Relaxed structures from a DFT study of a stack of HfO2 on In-terminated InAs(001)

They can include metastable forms and reference structures, such as a clean host or a free molecule. Learned potentials proposed many of the starting structures, and made any amorphous part.

A periodic cell (As40H2Hf42In48O95), relaxed in r2SCAN:
227
Lattice="12.2171 0 0 0 12.2171 0 -0.5656 0.4822 28.2393" pbc="T T T"
O 0.87 0.736 0.04
In 12.034 2.76 0.244
In 5.898 3.26 0.214
In 8.619 6.885 0.41
In 9.291 11.902 0.448
In 2.859 0.114 0.725
In 2.761 6.524 0.762
As 10.668 7.963 1.61
As 1.209 4.629 1.712
As 7.376 4.897 1.71
As 7.357 10.786 1.786
As 10.369 1.617 1.852
As 4.564 1.675 1.929
As 4.532 8.03 1.867
As 1.308 10.69 2.028
In 11.909 6.226 3.208
In 2.894 3.241 3.255
In 8.857 3.294 3.274
In 9.027 9.286 3.251
In 5.975 0.107 3.437
In 12.003 0.132 3.367
In 5.902 6.335 3.369
In 2.898 9.277 3.509
As 1.357 1.707 4.811
As 10.447 4.731 4.827
As 4.348 4.782 4.846
As 1.275 7.676 4.838
As 7.454 1.72 4.895
As 7.493 7.822 4.858
As 10.447 10.839 4.873
As 4.426 10.848 4.977
In 12.034 3.217 6.338
In 12.014 9.283 6.341
In 2.841 0.187 6.392
In 8.965 0.163 6.415
In 5.873 3.24 6.371
In 2.81 6.242 6.42
In 8.956 6.261 6.386
In 5.971 9.31 6.442
As 4.34 1.73 7.922
As 10.535 1.679 7.892
As 7.395 4.768 7.907
As 4.382 7.777 7.906
As 10.495 7.776 7.908
As 1.352 10.796 7.875
As 1.272 4.75 7.959
As 7.48 10.838 7.985
In 8.992 3.245 9.35
In 5.862 0.161 9.401
In 12.027 12.3 9.389
In 2.819 3.244 9.473
In 5.877 6.281 9.472
In 12.001 6.317 9.507
In 2.879 9.296 9.453
In 9.003 9.257 9.5
As 7.45 1.715 10.814
As 1.268 1.661 10.916
As 4.298 4.826 11.017
As 10.407 4.797 10.97
As 7.409 7.773 11.041
As 10.645 10.703 10.988
As 4.42 10.807 10.971
As 1.333 7.837 11.057
In 8.936 12.255 12.191
In 5.987 3.305 12.324
In 11.919 3.193 12.391
In 2.826 12.35 12.382
In 8.915 6.273 12.617
In 5.96 9.349 12.611
In 2.787 6.33 12.657
In -0.021 9.358 12.778
As 4.497 1.67 13.676
As 10.214 1.685 13.735
As 1.237 4.585 14.028
As 7.735 10.788 13.954
As 7.335 4.69 14.14
As 10.572 7.656 14.178
As 4.291 7.959 14.182
As 1.51 11.067 14.249
In 6.01 12.353 15.118
In 3.091 3.163 15.242
In 11.811 0.433 15.317
In 8.521 2.723 15.504
In 11.518 5.543 15.519
In 5.593 6.104 15.494
In 9.422 9.41 15.759
In 3.231 9.731 15.949
O 11.067 10.798 16.044
O 10.069 4.138 16.134
O 3.911 4.915 16.063
O 5.153 10.816 16.226
O 6.689 1.702 16.443
O 2.729 1.707 16.617
O -0.144 2.009 16.784
H 8.175 9.326 16.947
O 9.426 1.696 17.189
O 1.565 9.259 17.311
O 5.614 6.346 17.649
O 10.88 8.363 17.566
O 11.784 5.375 17.691
O 8.427 6.544 17.657
Hf -0.264 10.125 17.739
Hf 10.707 3.227 17.831
O 4.128 9.06 17.814
Hf 1.452 1.697 18.027
Hf 3.862 5.304 18.071
Hf 5.679 10.373 18.18
Hf 5.838 1.826 18.274
O 4.695 3.373 18.298
O 0.783 11.947 18.285
O 2.274 3.927 18.548
Hf 10.233 6.724 18.503
O 7.528 11.405 18.529
O 4.904 12.297 18.491
O 10.116 10.899 18.616
O 2.289 6.55 18.696
Hf 9.078 0.501 18.804
Hf 7.072 6.813 19.001
O 6.901 8.891 19.013
Hf 2.575 8.684 19.084
O 0.107 3.093 19.205
O 9.746 4.601 19.154
O 7.553 2.039 19.268
Hf 0.762 5.167 19.441
O 10.027 2.13 19.647
O 2.595 1.3 19.681
O 0.458 9.621 19.677
Hf 8.635 9.967 19.726
O 2.894 10.603 19.749
O 9.021 7.787 19.863
O 4.358 5.127 20.047
O 11.754 6.874 19.972
O 7.229 5.08 20.078
Hf 3.467 3.232 20.231
O 4.335 7.921 20.182
O 5.33 10.468 20.243
Hf 8.464 3.511 20.324
O 5.046 1.91 20.42
Hf 1.217 11.505 20.407
Hf 4.232 12.14 20.457
O 11.724 12.531 20.57
O 8.993 11.857 20.747
O 2.136 4.92 20.988
Hf 11.534 2.383 21.106
O 1.836 7.868 21.115
O 10.219 9.544 21.239
Hf -0.062 8.423 21.272
O -0.296 4.549 21.386
Hf 3.459 6.52 21.413
O 6.875 7.312 21.471
Hf 5.611 8.915 21.493
O 7.67 9.775 21.696
O 1.228 2.532 21.822
O 2.642 12.176 21.828
O 5.801 12.361 21.896
O 9.721 3.243 21.992
O 6.97 3.297 22.03
O 8.876 5.861 22.04
Hf 8.872 7.965 22.014
Hf 10.566 11.52 22.086
O 0.397 10.461 22.168
O 3.726 2.932 22.274
Hf 6.9 5.315 22.333
O 4.995 5.621 22.511
Hf 5.504 1.977 22.592
O 10.853 7.453 22.649
O 11.187 1.174 22.711
Hf 10.559 5.107 22.808
O 4.223 8.07 22.773
Hf 1.414 4.477 22.883
Hf 2.316 1.464 23.22
O 5.582 10.12 23.227
Hf 7.15 11.421 23.151
O 2.729 5.891 23.316
O 9.031 12.27 23.413
O 0.084 5.65 23.831
Hf 9.833 1.958 23.979
O 8.6 8.069 23.975
O 10.836 10.631 24.045
O 4.081 1.067 24.09
O 6.693 1.073 24.082
O 11.099 3.522 24.125
O 1.017 0.433 24.349
O 1.881 3.171 24.319
O 6.855 5.361 24.345
Hf 4.528 6.154 24.428
Hf 0.722 10.599 24.372
Hf 4.264 9.267 24.552
O 9.828 5.748 24.677
O 0.383 8.594 24.692
O 2.742 10.59 24.711
Hf 10.59 7.838 24.806
O 8.383 3.04 24.878
O 7.755 10.546 24.955
O 5.761 7.827 25.061
O 3.193 7.661 25.255
O 4.137 4.544 25.416
O 10.633 0.963 25.526
Hf 11.586 4.82 25.714
Hf 7.473 8.597 25.72
Hf 9.608 11.216 25.654
Hf 7.001 1.837 25.941
Hf 8.255 4.885 25.883
O 9.707 9.145 26.043
O 5.052 10.448 26.047
Hf 3.914 12.261 25.992
Hf 1.353 7.381 26.099
O 1.376 5.349 26.18
Hf 0.337 1.011 26.293
Hf 2.538 3.676 26.29
O 11.529 6.83 26.252
O 0.215 11.116 26.319
O 2.425 1.449 26.499
O 8.214 0.502 26.64
O 0.267 3.133 26.568
O 8.099 6.771 26.609
O 5.277 1.274 26.686
O 6.908 3.653 26.963
O 10.03 4.347 26.961
H 2.899 6.725 27.408
O 1.018 8.459 27.741
O 6.926 8.911 27.661
O 10.08 11.188 27.668
O 3.5 11.492 27.848
O 3.377 4.076 27.985
In -0.409 10.019 28.17
In 5.175 10.111 28.212

A periodic cell (As40H2Hf42In48O95), relaxed in HSE06:
227
Lattice="12.2171 0 0 0 12.2171 0 -0.5656 0.4822 28.2393" pbc="T T T"
O 0.902 0.744 0.044
In 5.906 3.288 0.231
In 12.054 2.762 0.255
In 8.615 6.89 0.414
In 9.304 11.891 0.456
In 2.866 0.111 0.753
In 2.739 6.542 0.78
As 10.657 7.968 1.629
As 1.211 4.633 1.738
As 7.383 4.905 1.731
As 7.362 10.787 1.795
As 10.383 1.612 1.853
As 4.565 1.69 1.936
As 4.526 8.034 1.876
As 1.308 10.7 2.051
In 11.9 6.231 3.22
In 2.896 3.241 3.274
In 8.867 3.288 3.278
In 9.02 9.286 3.266
In 5.974 0.116 3.436
In 12 0.138 3.387
In 5.896 6.339 3.376
In 2.899 9.279 3.522
As 1.356 1.709 4.826
As 10.446 4.729 4.835
As 1.274 7.679 4.845
As 7.457 1.72 4.896
As 4.35 4.785 4.857
As 7.486 7.822 4.866
As 10.445 10.839 4.883
As 4.428 10.854 4.978
In 12.033 3.219 6.347
In 12.013 9.285 6.347
In 2.844 0.188 6.396
In 8.964 0.165 6.418
In 5.878 3.24 6.373
In 2.809 6.246 6.424
In 8.953 6.262 6.387
In 5.967 9.313 6.444
As 4.345 1.73 7.923
As 10.532 1.681 7.896
As 7.397 4.769 7.907
As 4.382 7.779 7.907
As 10.494 7.776 7.908
As 1.351 10.8 7.876
As 1.275 4.75 7.96
As 7.479 10.839 7.983
In 8.99 3.248 9.349
In 5.864 0.16 9.401
In 2.879 9.301 9.447
In 12.027 12.303 9.388
In 2.823 3.244 9.47
In 5.877 6.28 9.468
In 11.999 6.313 9.501
In 9.002 9.259 9.495
As 7.45 1.716 10.81
As 1.271 1.662 10.912
As 4.302 4.824 11.012
As 10.408 4.795 10.967
As 1.335 7.836 11.042
As 7.413 7.769 11.034
As 10.644 10.704 10.982
As 4.419 10.808 10.967
In 8.948 12.269 12.179
In 5.985 3.299 12.32
In 11.923 3.193 12.384
In 2.823 12.348 12.377
In 2.79 6.338 12.641
In 8.92 6.273 12.611
In 5.952 9.336 12.593
In -0.019 9.348 12.76
As 4.486 1.673 13.67
As 10.226 1.683 13.733
As 7.706 10.815 13.921
As 1.236 4.601 14.01
As 7.337 4.684 14.129
As 10.572 7.663 14.169
As 4.297 7.95 14.175
As 1.51 11.052 14.234
In 5.988 12.362 15.124
In 3.078 3.173 15.226
In 11.822 0.423 15.305
In 8.535 2.73 15.495
In 11.523 5.551 15.513
In 5.59 6.087 15.486
In 9.396 9.475 15.667
In 3.234 9.723 15.946
O 11.067 10.798 16.033
O 10.093 4.135 16.113
O 3.915 4.905 16.058
O 5.141 10.824 16.223
O 6.681 1.696 16.436
O 2.697 1.728 16.594
O -0.159 1.972 16.792
H 8.226 9.31 16.917
O 9.407 1.723 17.189
O 1.575 9.273 17.306
O 5.626 6.332 17.634
O 10.914 8.351 17.588
O 11.787 5.377 17.684
O 8.439 6.542 17.658
Hf -0.273 10.11 17.732
Hf 10.71 3.23 17.822
O 4.129 9.063 17.807
Hf 1.449 1.692 18.026
Hf 3.869 5.301 18.067
Hf 5.678 10.372 18.179
Hf 5.845 1.824 18.273
O 4.7 3.371 18.308
O 0.792 11.945 18.303
O 2.283 3.932 18.55
Hf 10.242 6.725 18.504
O 7.536 11.401 18.519
O 4.915 12.297 18.494
O 10.118 10.901 18.605
O 2.296 6.55 18.688
Hf 9.079 0.503 18.797
Hf 7.084 6.815 18.99
O 6.913 8.892 18.985
O 9.748 4.59 19.141
Hf 2.578 8.688 19.081
O 0.111 3.094 19.196
O 7.558 2.035 19.264
Hf 0.774 5.167 19.435
O 10.032 2.126 19.641
O 2.611 1.315 19.671
O 0.467 9.616 19.671
Hf 8.639 9.969 19.719
O 2.901 10.602 19.757
O 9.018 7.788 19.861
O 4.357 5.137 20.041
O 11.754 6.86 19.977
O 7.242 5.087 20.079
Hf 3.483 3.232 20.221
O 4.33 7.932 20.189
O 5.339 10.468 20.239
Hf 8.468 3.51 20.317
O 5.056 1.902 20.419
Hf 1.215 11.496 20.401
Hf 4.235 12.139 20.457
O 11.735 12.531 20.588
O 9.006 11.852 20.729
O 2.141 4.91 20.983
Hf 11.533 2.383 21.105
O 1.832 7.863 21.101
O 10.217 9.54 21.235
Hf -0.064 8.422 21.265
O -0.292 4.541 21.392
Hf 3.458 6.521 21.412
O 6.874 7.318 21.471
Hf 5.61 8.918 21.5
O 7.667 9.775 21.695
O 1.214 2.528 21.841
O 2.637 12.183 21.816
O 5.794 12.357 21.909
O 6.967 3.301 22.024
O 9.72 3.251 21.981
O 8.875 5.868 22.047
Hf 8.869 7.967 22.012
Hf 10.564 11.517 22.085
O 0.388 10.449 22.167
O 3.724 2.911 22.264
Hf 6.9 5.317 22.327
O 4.995 5.624 22.511
Hf 5.506 1.971 22.595
O 11.159 1.177 22.704
O 10.853 7.459 22.653
Hf 10.556 5.103 22.808
O 4.222 8.066 22.779
Hf 1.413 4.471 22.875
Hf 2.319 1.461 23.222
O 5.578 10.111 23.235
Hf 7.139 11.418 23.173
O 2.724 5.894 23.301
O 9.023 12.256 23.41
O 0.078 5.632 23.827
Hf 9.827 1.948 23.988
O 8.601 8.073 23.974
O 4.082 1.063 24.091
O 6.697 1.075 24.087
O 11.074 3.522 24.13
O 10.836 10.633 24.052
O 1.012 0.43 24.349
O 1.881 3.171 24.316
O 6.866 5.354 24.34
Hf 4.514 6.162 24.42
Hf 0.714 10.602 24.382
Hf 4.257 9.263 24.561
O 9.827 5.75 24.679
O 0.376 8.598 24.709
O 2.737 10.589 24.712
Hf 10.586 7.838 24.803
O 8.379 3.028 24.897
O 7.746 10.544 24.972
O 5.753 7.828 25.064
O 3.182 7.66 25.263
O 4.126 4.556 25.405
O 10.633 0.95 25.526
Hf 11.578 4.819 25.714
Hf 7.475 8.584 25.726
Hf 9.604 11.208 25.664
Hf 8.253 4.88 25.883
Hf 7.001 1.828 25.957
O 9.69 9.137 26.041
Hf 3.902 12.258 26
Hf 1.341 7.381 26.112
O 5.026 10.436 26.066
O 1.368 5.35 26.183
O 11.528 6.827 26.244
Hf 0.345 1.015 26.295
Hf 2.541 3.684 26.284
O 0.225 11.122 26.329
O 2.424 1.457 26.477
O 0.26 3.135 26.578
O 8.088 6.761 26.624
O 8.222 0.498 26.66
O 5.282 1.248 26.682
O 6.901 3.644 26.974
O 10.029 4.351 26.962
H 2.877 6.722 27.429
O 6.918 8.903 27.665
O 10.087 11.176 27.677
O 0.993 8.456 27.759
O 3.502 11.508 27.866
O 3.4 4.065 27.972
In -0.395 10.038 28.192
In 5.177 10.116 28.22
